Relaxed structures from a DFT study of interstitial H near the interface of SiO2 on the polar faces of 4H-SiC

They can include metastable forms and reference structures, such as a clean host or a free molecule. Learned potentials proposed many of the starting structures, and made any amorphous part.

A periodic cell (C91H9O63Si120, charge +1), relaxed in r2SCAN:
283
Lattice="11.0972 0 0 -0.4268 11.089 0 -0.8096 0.6209 25.9901" pbc="T T T"
C 4.055 4.636 0.508
C 4.92 1.64 0.616
C 3.158 7.619 0.644
C 7.955 1.038 0.725
C 1.877 2.375 0.748
C 0.967 5.296 0.722
C 6.144 6.86 0.693
C 8.261 9.026 0.687
C 10.841 0.105 0.753
C 10.009 3.048 0.776
C 7.026 3.886 0.773
C 9.174 6.063 0.799
C 0.173 8.284 0.795
C 5.294 9.812 0.774
C 2.308 10.55 0.752
Si 3.61 2.882 1.237
Si 2.737 5.852 1.191
Si 6.59 2.168 1.339
Si 5.744 5.13 1.312
Si 7.851 7.322 1.346
Si 4.87 8.088 1.343
Si 7.025 10.32 1.272
Si 1.448 0.653 1.375
Si 0.598 3.572 1.382
Si 8.735 4.313 1.388
Si -0.235 6.581 1.431
Si 1.878 8.818 1.356
Si 9.971 9.495 1.373
Si 4.024 11.04 1.352
Si 9.625 1.36 1.491
C 2.745 5.838 3.126
C 6.587 2.146 3.223
C 3.614 2.895 3.154
C 5.722 5.108 3.194
C 7.868 7.316 3.224
C 4.872 8.069 3.215
C 1.897 8.801 3.232
C 7.027 10.308 3.185
C 4.028 11.035 3.228
C 1.461 0.664 3.251
C 9.596 1.384 3.322
C 0.613 3.605 3.255
C 8.73 4.353 3.256
C -0.229 6.567 3.28
C 9.991 9.517 3.251
Si 5.305 3.38 3.842
Si 2.333 4.119 3.824
Si 4.443 6.339 3.83
Si 6.588 8.569 3.838
Si 6.165 0.425 3.859
Si 3.177 1.173 3.855
Si 0.203 1.891 3.919
Si 8.293 2.628 3.887
Si 10.44 4.84 3.892
Si 7.437 5.591 3.856
Si 1.487 7.068 3.855
Si 9.575 7.801 3.887
Si 3.599 9.306 3.866
Si 0.609 10.024 3.882
Si 8.72 10.748 3.897
C 6.165 0.414 5.748
C 5.309 3.377 5.738
C 2.339 4.121 5.73
C 7.438 5.593 5.742
C 4.449 6.34 5.727
C 1.488 7.07 5.745
C 6.586 8.562 5.733
C 3.179 1.17 5.754
C 0.196 1.894 5.79
C 8.292 2.628 5.764
C 10.439 4.846 5.766
C 9.58 7.804 5.766
C 3.603 9.302 5.755
C 0.616 10.027 5.771
C 8.719 10.752 5.775
Si 1.477 0.666 6.406
Si 9.574 1.393 6.388
Si 6.582 2.135 6.38
Si 3.609 2.889 6.388
Si 0.635 3.625 6.384
Si 8.724 4.358 6.375
Si 5.726 5.108 6.364
Si 2.758 5.841 6.386
Si -0.222 6.575 6.375
Si 7.861 7.325 6.367
Si 4.881 8.065 6.374
Si 1.902 8.796 6.392
Si 10.005 9.529 6.402
Si 7.011 10.276 6.398
Si 4.033 11.024 6.393
C 8.728 4.357 8.249
C 5.724 5.111 8.244
C -0.216 6.581 8.248
C 7.859 7.332 8.24
C 1.477 0.669 8.292
C 9.574 1.391 8.258
C 6.579 2.126 8.26
C 3.611 2.885 8.285
C 0.642 3.627 8.259
C 2.757 5.841 8.28
C 4.884 8.063 8.266
C 1.904 8.797 8.28
C 10.008 9.535 8.283
C 7.012 10.279 8.287
C 4.032 11.02 8.286
Si 6.99 3.858 8.844
Si 9.16 6.114 8.834
Si 7.872 0.918 8.921
Si 4.881 1.651 8.943
Si 1.907 2.401 8.929
Si 10.036 3.106 8.856
Si 4.032 4.608 8.922
Si 1.05 5.346 8.916
Si 6.162 6.831 8.895
Si 3.186 7.566 8.921
Si 0.195 8.301 8.908
Si 8.294 9.046 8.91
Si 5.306 9.784 8.927
Si 2.329 10.523 8.921
Si -0.667 11.266 8.914
C 10.049 3.096 10.716
C 6.983 3.849 10.694
C 9.16 6.12 10.682
C 7.877 0.923 10.831
C 1.906 2.409 10.834
C 4.037 4.61 10.828
C 1.05 5.344 10.825
C 6.165 6.83 10.792
C 3.192 7.569 10.826
C 0.193 8.296 10.798
C 8.295 9.045 10.804
C 5.309 9.784 10.831
C 2.326 10.524 10.809
C -0.669 11.275 10.805
C 4.88 1.65 10.871
Si 8.731 4.355 11.114
Si 1.471 0.676 11.419
Si 5.77 5.093 11.4
Si -0.259 6.562 11.408
Si 7.881 7.3 11.401
Si 1.896 8.8 11.43
Si 10.013 9.543 11.408
Si 7.02 10.279 11.449
Si 9.586 1.426 11.461
Si 6.605 2.164 11.46
Si 3.601 2.901 11.505
Si 0.602 3.622 11.463
Si 2.764 5.845 11.46
Si 4.9 8.061 11.473
Si 4.021 10.998 11.488
C 8.738 4.34 12.838
C 1.477 0.677 13.277
C 5.815 5.081 13.283
C -0.285 6.535 13.312
C 7.9 7.272 13.299
C 1.879 8.797 13.306
C 10.016 9.559 13.279
C 7.022 10.28 13.338
C 9.584 1.454 13.44
C 6.619 2.177 13.395
C 0.565 3.626 13.417
C 2.784 5.86 13.364
C 4.918 8.056 13.419
C 4.02 10.981 13.412
C 3.584 2.92 13.466
Si 7.636 5.439 13.814
Si 8.355 2.88 13.896
Si 10.195 4.794 13.865
Si 4.553 6.3 13.935
Si 1.421 7.072 13.908
Si 9.596 7.816 13.865
Si 0.618 10.045 13.9
Si 8.73 10.78 13.942
Si 6.171 0.427 13.973
Si 3.164 1.148 13.971
Si 0.225 1.875 14.003
Si 5.347 3.413 13.974
Si 2.251 4.194 14.038
Si 6.662 8.528 13.979
Si 3.557 9.216 14.046
C 8.719 4.407 15.163
H 1.265 7.143 15.356
O 9.538 7.952 15.498
O 0.676 10.213 15.549
O 6.072 0.423 15.593
O 2.962 1.033 15.606
O 5.504 3.624 15.611
O 4.782 6.165 15.571
O 6.987 8.571 15.615
O 8.735 10.528 15.578
O 0.428 1.661 15.669
O 2.01 4.48 15.656
O 3.331 8.942 15.669
Si 8.487 9.017 16.144
Si 1.535 0.549 16.23
H 8.701 4.449 16.249
Si 5.184 4.915 16.534
Si 6.234 0.75 17.149
H 10.405 1.722 17.104
Si 2.402 5.136 17.086
O 2.437 6.75 17.122
Si 3.077 8.248 17.127
O 7.463 1.785 17.322
O 3.879 4.578 17.435
O 4.901 1.478 17.736
O 6.281 5.281 17.663
O 8.754 8.976 17.715
O 1.654 0.425 17.835
O 4.532 8.188 17.821
O 6.072 10.418 17.899
O 10.03 1.531 17.977
O 2.083 9.106 18.082
O 1.473 4.547 18.284
Si 8.618 2.163 18.385
O 8.751 3.786 18.518
O 8.968 6.498 18.714
Si 5.578 9.072 18.662
Si 8.394 8.002 18.946
Si 1.484 10.337 18.945
Si 4.577 2.221 19.137
O 6.783 8.069 19.064
O 3.004 2.582 19.274
Si 5.901 5.049 19.26
O 5.483 3.502 19.438
Si 8.723 5.087 19.481
Si 1.88 3.674 19.588
H 4.866 5.957 19.745
O 0.074 10.038 19.673
O 8.161 1.492 19.791
O 4.869 9.551 20.028
O 7.252 5.227 20.143
O 0.551 2.984 20.208
O 2.516 10.681 20.172
O 4.995 1.167 20.281
O 9.054 8.601 20.286
O 9.838 4.877 20.642
Si 4.066 10.781 20.677
O 2.439 4.694 20.78
Si 10.083 9.719 20.818
Si 8.665 1.191 21.285
Si -0.503 3.598 21.284
O 9.242 11.007 21.319
O 9.542 2.489 21.749
O 1.059 6.76 21.722
Si 1.619 5.283 22.018
O -0.249 9.057 22.098
O 7.35 0.974 22.226
O 4.497 10.726 22.246
O 0.467 4.246 22.48
Si 0.16 7.663 22.754
Si 5.612 11.585 23.071
H 2.939 6.664 23.21
O 9.967 6.777 23.184
O 2.71 5.714 23.329
O 5.231 1.679 23.812
O 1.153 7.87 24.031
O 3.822 3.688 24.139
O 8.851 4.449 24.086
O 3.848 8.004 24.234
O 2.611 1.512 24.332
O 9.792 2.03 24.317
O 5.134 5.93 24.328
O 6.619 8.275 24.259
O 2.394 10.075 24.343
O 8.673 10.388 24.315
O 6.122 10.693 24.311
O -0.016 11.18 24.333
Si 9.586 5.871 24.468
Si 4.023 2.198 24.726
Si 3.74 5.156 24.684
Si 5.318 7.487 24.831
Si 2.408 8.542 24.81
Si 7.278 9.699 24.829
Si 1.481 11.274 24.905
Si 9.623 11.614 24.882
Si 8.811 3.112 25.041
O 7.458 2.13 25.314
O -0.085 5.679 25.273
O 8.53 6.756 25.334
H 0.986 3.001 25.643
H 6.274 4.494 25.67
H -0.658 8.864 25.69
H 4.458 10.443 25.672

A periodic cell (C91H9O63Si120, charge +1), relaxed in r2SCAN:
283
Lattice="11.0972 0 0 -0.4268 11.089 0 -0.8096 0.6209 25.9901" pbc="T T T"
C 4.056 4.64 0.5
C 4.94 1.646 0.632
C 3.193 7.631 0.586
C 10.853 0.13 0.75
C 7.961 1.057 0.724
C 1.885 2.396 0.747
C 0.968 5.315 0.713
C 6.16 6.884 0.674
C 8.282 9.044 0.687
C 2.322 10.581 0.738
C 10.009 3.068 0.771
C 7.033 3.909 0.757
C 9.183 6.084 0.803
C 0.189 8.302 0.781
C 5.307 9.836 0.775
Si 3.625 2.902 1.234
Si 2.748 5.852 1.163
Si 6.6 2.191 1.343
Si 5.736 5.135 1.286
Si 4.887 8.111 1.328
Si 1.894 8.841 1.327
Si 7.039 10.341 1.271
Si 1.458 0.679 1.376
Si 0.603 3.591 1.375
Si 8.738 4.333 1.385
Si -0.224 6.599 1.428
Si 7.868 7.341 1.352
Si 9.992 9.517 1.369
Si 4.037 11.062 1.359
Si 9.633 1.382 1.487
C 2.752 5.856 3.107
C 1.471 0.679 3.249
C 6.597 2.164 3.225
C 3.622 2.907 3.153
C 0.619 3.62 3.25
C 5.73 5.125 3.178
C 7.875 7.331 3.224
C 4.88 8.081 3.2
C 1.912 8.813 3.209
C 10.003 9.532 3.245
C 7.037 10.323 3.182
C 4.037 11.048 3.231
C 9.603 1.399 3.318
C 8.736 4.368 3.252
C -0.221 6.583 3.276
Si 5.312 3.396 3.838
Si 2.341 4.134 3.815
Si 4.449 6.35 3.817
Si 1.497 7.081 3.843
Si 6.595 8.583 3.834
Si 6.174 0.441 3.858
Si 3.186 1.188 3.856
Si 0.211 1.906 3.916
Si 8.301 2.643 3.887
Si 10.446 4.854 3.887
Si 7.44 5.604 3.851
Si 9.585 7.816 3.885
Si 3.609 9.319 3.859
Si 0.622 10.036 3.873
Si 8.73 10.762 3.894
C 6.172 0.424 5.746
C 5.315 3.389 5.735
C 2.345 4.133 5.723
C 7.443 5.603 5.738
C 4.455 6.35 5.717
C 1.495 7.081 5.736
C 6.591 8.572 5.728
C 3.61 9.31 5.749
C 3.186 1.179 5.753
C 0.203 1.904 5.787
C 8.299 2.639 5.763
C 10.444 4.857 5.762
C 9.586 7.814 5.762
C 0.625 10.035 5.764
C 8.727 10.762 5.771
Si 1.483 0.675 6.403
Si 9.581 1.402 6.387
Si 6.588 2.145 6.378
Si 3.615 2.9 6.385
Si 0.641 3.635 6.38
Si 8.729 4.367 6.373
Si 5.731 5.118 6.36
Si 2.764 5.851 6.38
Si -0.215 6.585 6.371
Si 7.866 7.334 6.364
Si 4.886 8.073 6.37
Si 1.91 8.804 6.388
Si 10.013 9.538 6.399
Si 7.018 10.285 6.396
Si 4.039 11.032 6.39
C 8.732 4.362 8.247
C 5.728 5.116 8.241
C -0.21 6.587 8.245
C 7.864 7.337 8.237
C 1.481 0.674 8.289
C 9.579 1.396 8.257
C 6.583 2.132 8.258
C 3.615 2.89 8.282
C 0.646 3.633 8.256
C 2.761 5.846 8.276
C 4.888 8.068 8.263
C 1.909 8.801 8.276
C 10.014 9.54 8.28
C 7.016 10.284 8.284
C 4.037 11.025 8.284
Si 6.994 3.862 8.843
Si 9.164 6.118 8.832
Si 7.876 0.922 8.92
Si 4.885 1.656 8.942
Si 1.911 2.405 8.927
Si 10.041 3.111 8.855
Si 4.035 4.613 8.921
Si 1.055 5.351 8.914
Si 6.166 6.835 8.893
Si 3.19 7.57 8.92
Si 0.2 8.305 8.905
Si 8.299 9.051 8.908
Si 5.311 9.787 8.925
Si 2.333 10.527 8.919
Si -0.662 11.271 8.913
C 10.052 3.096 10.716
C 6.985 3.849 10.694
C 9.163 6.12 10.68
C 7.879 0.923 10.83
C 1.909 2.41 10.832
C 4.039 4.61 10.827
C 1.053 5.344 10.823
C 6.168 6.83 10.79
C 3.194 7.568 10.826
C 0.195 8.297 10.795
C 8.297 9.047 10.803
C 5.311 9.783 10.83
C 2.328 10.524 10.806
C -0.667 11.276 10.804
C 4.881 1.65 10.87
Si 8.733 4.355 11.114
Si 1.473 0.676 11.418
Si 5.772 5.092 11.401
Si -0.256 6.562 11.407
Si 7.883 7.3 11.399
Si 1.898 8.799 11.428
Si 10.015 9.544 11.407
Si 9.588 1.426 11.462
Si 6.607 2.162 11.461
Si 3.602 2.901 11.506
Si 0.605 3.622 11.464
Si 2.766 5.844 11.465
Si 4.903 8.059 11.473
Si 7.021 10.28 11.452
Si 4.022 10.997 11.486
C 8.739 4.336 12.838
C 1.478 0.675 13.277
C 5.816 5.075 13.284
C -0.284 6.532 13.309
C 7.902 7.269 13.296
C 1.879 8.792 13.304
C 10.017 9.557 13.278
C 7.02 10.277 13.343
C 9.585 1.45 13.443
C 6.62 2.169 13.397
C 0.565 3.623 13.419
C 2.784 5.854 13.373
C 4.92 8.048 13.419
C 4.018 10.974 13.408
C 3.584 2.916 13.467
Si 7.637 5.435 13.814
Si 8.356 2.876 13.897
Si 10.196 4.791 13.865
Si 4.554 6.291 13.942
Si 1.421 7.069 13.911
Si 9.597 7.813 13.861
Si 0.62 10.042 13.899
Si 8.729 10.775 13.946
Si 6.164 0.421 13.979
Si 3.166 1.144 13.971
Si 0.227 1.871 14.006
Si 5.347 3.405 13.973
Si 6.663 8.522 13.977
Si 3.557 9.208 14.044
Si 2.248 4.189 14.053
C 8.72 4.405 15.163
H 1.261 7.142 15.359
O 9.541 7.945 15.494
O 0.68 10.209 15.548
O 6.022 0.414 15.599
O 2.967 1.028 15.607
O 5.503 3.601 15.609
O 4.787 6.143 15.577
O 6.988 8.558 15.613
O 8.732 10.517 15.581
O 0.435 1.655 15.671
O 1.998 4.46 15.674
O 3.332 8.918 15.665
Si 8.487 9.004 16.145
Si 1.542 0.543 16.232
H 8.701 4.447 16.249
Si 5.179 4.886 16.538
H 10.395 1.715 17.088
Si 2.398 5.1 17.116
O 2.44 6.717 17.12
Si 3.077 8.213 17.118
Si 6.214 0.708 17.16
O 7.429 1.762 17.301
O 3.879 4.535 17.435
O 6.269 5.236 17.677
O 8.753 8.944 17.715
O 4.888 1.37 17.837
O 4.533 8.151 17.811
O 1.244 11.494 17.837
O 10.001 1.493 17.945
O 6.1 10.364 17.869
O 2.084 9.076 18.068
O 1.502 4.536 18.344
Si 8.592 2.123 18.363
O 8.714 3.741 18.511
Si 5.589 9.031 18.638
O 8.947 6.448 18.686
Si 8.394 7.954 18.935
Si 1.476 10.299 18.931
O 6.782 8.028 19.06
Si 4.558 2.163 19.214
O 2.995 2.552 19.324
Si 5.878 4.991 19.27
O 5.496 3.431 19.458
Si 8.694 5.046 19.471
O 0.055 10.006 19.631
Si 1.875 3.654 19.664
H 4.823 5.879 19.75
O 8.131 1.415 19.752
O 4.881 9.531 19.999
O 7.228 5.199 20.143
O 0.516 2.948 20.204
O 2.5 10.602 20.187
O 9.062 8.539 20.277
O 4.935 1.129 20.413
O 9.797 4.839 20.63
Si 4.044 10.704 20.692
Si 10.086 9.671 20.792
O 2.416 4.601 20.901
Si 8.651 1.131 21.244
Si -0.542 3.563 21.28
O 9.232 10.951 21.293
O 9.488 2.441 21.714
O 1.046 6.662 21.747
O -0.21 9.025 22.055
O 7.326 0.883 22.178
Si 1.612 5.196 22.176
O 4.511 10.531 22.28
O 0.365 4.183 22.498
Si 0.186 7.624 22.717
Si 5.618 11.511 23.051
O 9.956 6.816 23.196
O 2.467 5.445 23.535
H 4.215 9.149 23.474
O 5.181 1.552 23.775
O 1.177 7.909 23.996
O 8.807 4.486 24.091
O 4.017 8.436 24.149
O 4.212 3.741 24.241
O 6.704 8.278 24.233
O 9.76 2.07 24.309
O 4.935 6.122 24.253
O 2.355 10.164 24.301
O 8.709 10.422 24.311
O 6.143 10.653 24.309
O -0.002 11.287 24.312
O 2.624 1.644 24.354
Si 9.574 5.896 24.463
Si 3.634 5.17 24.618
Si 4.095 2.233 24.74
Si 5.396 7.542 24.829
Si 2.368 8.628 24.771
Si 7.339 9.709 24.833
Si 1.487 11.39 24.895
Si 9.633 11.669 24.879
Si 8.783 3.148 25.037
O 7.431 2.158 25.309
O -0.106 5.698 25.273
O 8.525 6.782 25.341
H 0.992 3.032 25.642
H 6.256 4.502 25.652
H -0.656 8.877 25.676
H 4.47 10.49 25.675

A periodic cell (C91H9O63Si120, charge +1), relaxed in r2SCAN:
283
Lattice="11.0972 0 0 -0.4268 11.089 0 -0.8096 0.6209 25.9901" pbc="T T T"
C 4.062 4.626 0.498
C 4.916 1.624 0.643
C 3.164 7.602 0.634
C 7.933 0.977 0.746
C 1.883 2.362 0.747
C 10 3.023 0.735
C 0.971 5.285 0.717
C 6.166 6.846 0.697
C 8.296 8.99 0.721
C 10.862 0.078 0.759
C 7.032 3.868 0.752
C 9.188 6.043 0.789
C 0.188 8.267 0.8
C 5.297 9.788 0.773
C 2.319 10.542 0.77
Si 3.616 2.895 1.239
Si 2.752 5.834 1.179
Si 6.576 2.167 1.328
Si 5.736 5.115 1.291
Si 4.873 8.057 1.336
Si 7.021 10.242 1.284
Si 1.466 0.645 1.39
Si 0.607 3.563 1.369
Si 8.732 4.304 1.369
Si -0.224 6.564 1.431
Si 7.86 7.287 1.36
Si 1.895 8.795 1.354
Si 9.996 9.468 1.396
Si 4.034 11.022 1.368
Si 9.643 1.335 1.452
C 2.746 5.823 3.122
C 6.596 2.127 3.208
C 3.615 2.882 3.155
C 0.61 3.589 3.241
C 8.735 4.335 3.238
C 5.728 5.092 3.184
C 7.877 7.295 3.232
C 4.875 8.051 3.213
C 1.904 8.787 3.232
C 7.032 10.288 3.186
C 4.034 11.018 3.236
C 1.466 0.651 3.257
C 9.59 1.367 3.287
C -0.225 6.553 3.279
C 10.003 9.501 3.262
Si 5.306 3.37 3.836
Si 2.334 4.108 3.82
Si 4.445 6.32 3.826
Si 6.588 8.541 3.841
Si 6.168 0.409 3.859
Si 3.183 1.162 3.859
Si 0.203 1.877 3.909
Si 8.296 2.615 3.876
Si 10.441 4.827 3.885
Si 7.437 5.572 3.853
Si 1.493 7.053 3.854
Si 9.581 7.783 3.894
Si 3.605 9.287 3.87
Si 0.62 10.008 3.888
Si 8.726 10.73 3.893
C 6.168 0.403 5.744
C 5.311 3.363 5.731
C 2.337 4.109 5.725
C 7.44 5.578 5.737
C 4.45 6.326 5.723
C 1.489 7.058 5.743
C 6.587 8.549 5.732
C 3.18 1.158 5.753
C 0.192 1.882 5.778
C 8.294 2.616 5.752
C 10.438 4.834 5.758
C 9.582 7.792 5.768
C 3.605 9.289 5.757
C 0.619 10.015 5.773
C 8.721 10.742 5.767
Si 1.476 0.655 6.404
Si 9.573 1.382 6.385
Si 6.583 2.123 6.376
Si 3.609 2.878 6.386
Si 0.633 3.614 6.38
Si 8.724 4.346 6.371
Si 5.727 5.095 6.361
Si 2.758 5.829 6.384
Si -0.22 6.563 6.375
Si 7.862 7.311 6.367
Si 4.881 8.051 6.376
Si 1.904 8.784 6.395
Si 10.007 9.518 6.402
Si 7.012 10.264 6.396
Si 4.034 11.012 6.393
C 8.726 4.348 8.243
C 5.722 5.101 8.24
C -0.217 6.572 8.245
C 7.857 7.322 8.237
C 1.474 0.663 8.287
C 9.571 1.383 8.252
C 6.578 2.118 8.254
C 3.61 2.877 8.279
C 0.639 3.619 8.253
C 2.755 5.832 8.277
C 4.882 8.054 8.265
C 1.903 8.788 8.279
C 10.005 9.526 8.28
C 7.009 10.27 8.282
C 4.031 11.012 8.283
Si 6.988 3.849 8.841
Si 9.157 6.105 8.832
Si 7.868 0.909 8.918
Si 4.879 1.644 8.941
Si 1.905 2.394 8.925
Si 10.034 3.099 8.853
Si 4.029 4.601 8.921
Si 1.048 5.339 8.915
Si 6.159 6.822 8.895
Si 3.184 7.557 8.922
Si 0.192 8.293 8.906
Si 8.29 9.037 8.91
Si 5.304 9.775 8.928
Si 2.328 10.516 8.919
Si -0.67 11.258 8.91
C 10.044 3.091 10.711
C 6.979 3.843 10.69
C 9.155 6.116 10.678
C 7.87 0.917 10.824
C 1.902 2.407 10.826
C 4.032 4.606 10.825
C 1.046 5.341 10.822
C 6.16 6.824 10.789
C 3.187 7.563 10.824
C 0.186 8.292 10.793
C 8.286 9.041 10.802
C 5.303 9.779 10.831
C 2.323 10.521 10.805
C -0.675 11.27 10.797
C 4.875 1.646 10.867
Si 8.726 4.351 11.111
Si 1.465 0.674 11.41
Si 5.765 5.087 11.4
Si -0.265 6.559 11.408
Si 7.875 7.295 11.401
Si 1.891 8.795 11.424
Si 10.004 9.539 11.403
Si 9.578 1.421 11.455
Si 6.6 2.159 11.458
Si 3.595 2.897 11.503
Si 0.598 3.62 11.46
Si 2.76 5.841 11.466
Si 4.895 8.054 11.475
Si 7.011 10.277 11.455
Si 4.018 10.996 11.49
C 8.732 4.339 12.834
C 1.466 0.681 13.263
C 5.809 5.076 13.279
C -0.294 6.535 13.31
C 7.892 7.27 13.297
C 1.871 8.796 13.296
C 10.004 9.558 13.27
C 7.008 10.283 13.347
C 9.571 1.451 13.424
C 6.613 2.175 13.387
C 0.558 3.629 13.407
C 2.78 5.859 13.375
C 4.911 8.051 13.416
C 4.015 10.983 13.417
C 3.578 2.919 13.461
Si 7.629 5.436 13.812
Si 8.348 2.878 13.889
Si 10.188 4.793 13.862
Si 4.556 6.295 13.947
Si 1.413 7.074 13.907
Si 9.586 7.818 13.868
Si 0.607 10.047 13.879
Si 8.72 10.779 13.942
Si 6.16 0.437 13.998
Si 3.152 1.151 13.967
Si 0.206 1.881 13.984
Si 5.342 3.408 13.971
Si 2.243 4.191 14.046
Si 6.652 8.527 13.978
Si 3.549 9.218 14.038
C 8.713 4.402 15.16
H 1.242 7.156 15.353
O 9.521 7.96 15.499
O 0.651 10.226 15.519
O 6.048 0.503 15.62
O 2.931 1.05 15.599
O 0.381 1.677 15.643
O 5.508 3.603 15.606
O 4.827 6.154 15.576
O 6.972 8.569 15.611
O 8.721 10.53 15.577
O 2.001 4.463 15.664
O 3.33 8.953 15.654
Si 1.488 0.572 16.189
H 8.695 4.439 16.246
Si 8.466 9.021 16.152
Si 5.202 4.891 16.542
Si 2.419 5.135 17.087
O 2.463 6.744 17.062
Si 3.015 8.269 17.106
Si 6.218 0.74 17.201
H 10.369 1.689 17.256
O 7.416 1.804 17.427
O 3.89 4.561 17.423
O 6.292 5.214 17.689
O 8.723 8.979 17.723
O 1.539 0.455 17.787
O 6.125 10.376 17.844
O 4.887 1.354 17.908
O 4.425 8.271 17.882
O 1.897 9.081 17.953
O 9.96 1.486 18.108
O 1.522 4.617 18.328
Si 8.571 2.191 18.485
O 8.761 3.81 18.547
O 8.933 6.532 18.737
Si 5.547 9.105 18.674
Si 1.346 10.321 18.836
Si 8.334 8.024 18.961
O 6.72 8.051 19.043
Si 4.566 2.155 19.289
O 3.026 2.639 19.319
Si 5.898 4.975 19.286
O 5.542 3.411 19.492
Si 8.713 5.12 19.505
O -0.051 10.052 19.603
Si 1.948 3.773 19.652
H 4.831 5.859 19.744
O 8.115 1.599 19.939
O 4.913 9.669 20.031
O 2.426 10.661 19.98
O 0.595 3.087 20.209
O 7.239 5.218 20.17
O 8.94 8.664 20.312
O 4.832 1.146 20.527
O 9.834 4.951 20.657
Si 3.882 10.708 20.694
Si 10.022 9.751 20.807
O 2.5 4.756 20.86
Si -0.42 3.727 21.292
Si 8.775 1.322 21.375
O 9.226 11.055 21.372
O 1.101 6.813 21.731
O 9.7 2.569 21.79
Si 1.725 5.37 22.146
O -0.257 9.094 22.051
O 3.914 10.261 22.225
O 7.583 1.311 22.522
O 0.488 4.352 22.499
Si 0.197 7.714 22.722
H 3.26 10.477 22.895
O 9.979 6.851 23.175
O 2.588 5.632 23.494
Si 6.722 1.147 23.847
O 5.198 1.569 23.881
O 8.914 4.474 24.032
O 1.108 7.981 24.047
O 4.04 3.708 24.197
O 2.614 1.555 24.35
O 9.826 1.99 24.335
O 5.127 5.97 24.325
O 3.917 8.13 24.289
O 6.641 8.302 24.266
O 8.755 10.334 24.344
O 0.035 11.18 24.327
Si 9.623 5.926 24.435
O 2.433 10.109 24.387
O 6.275 10.762 24.432
Si 3.689 5.206 24.599
Si 4.021 2.231 24.768
Si 5.325 7.505 24.822
Si 2.433 8.529 24.784
Si 7.362 9.645 24.871
Si 1.512 11.301 24.935
Si 9.688 11.57 24.903
Si 8.928 3.165 24.979
O 7.439 2.112 25.128
O -0.083 5.685 25.27
O 8.531 6.749 25.323
H 1.003 2.991 25.641
H 6.249 4.504 25.648
H -0.638 8.846 25.695
H 4.456 10.416 25.671
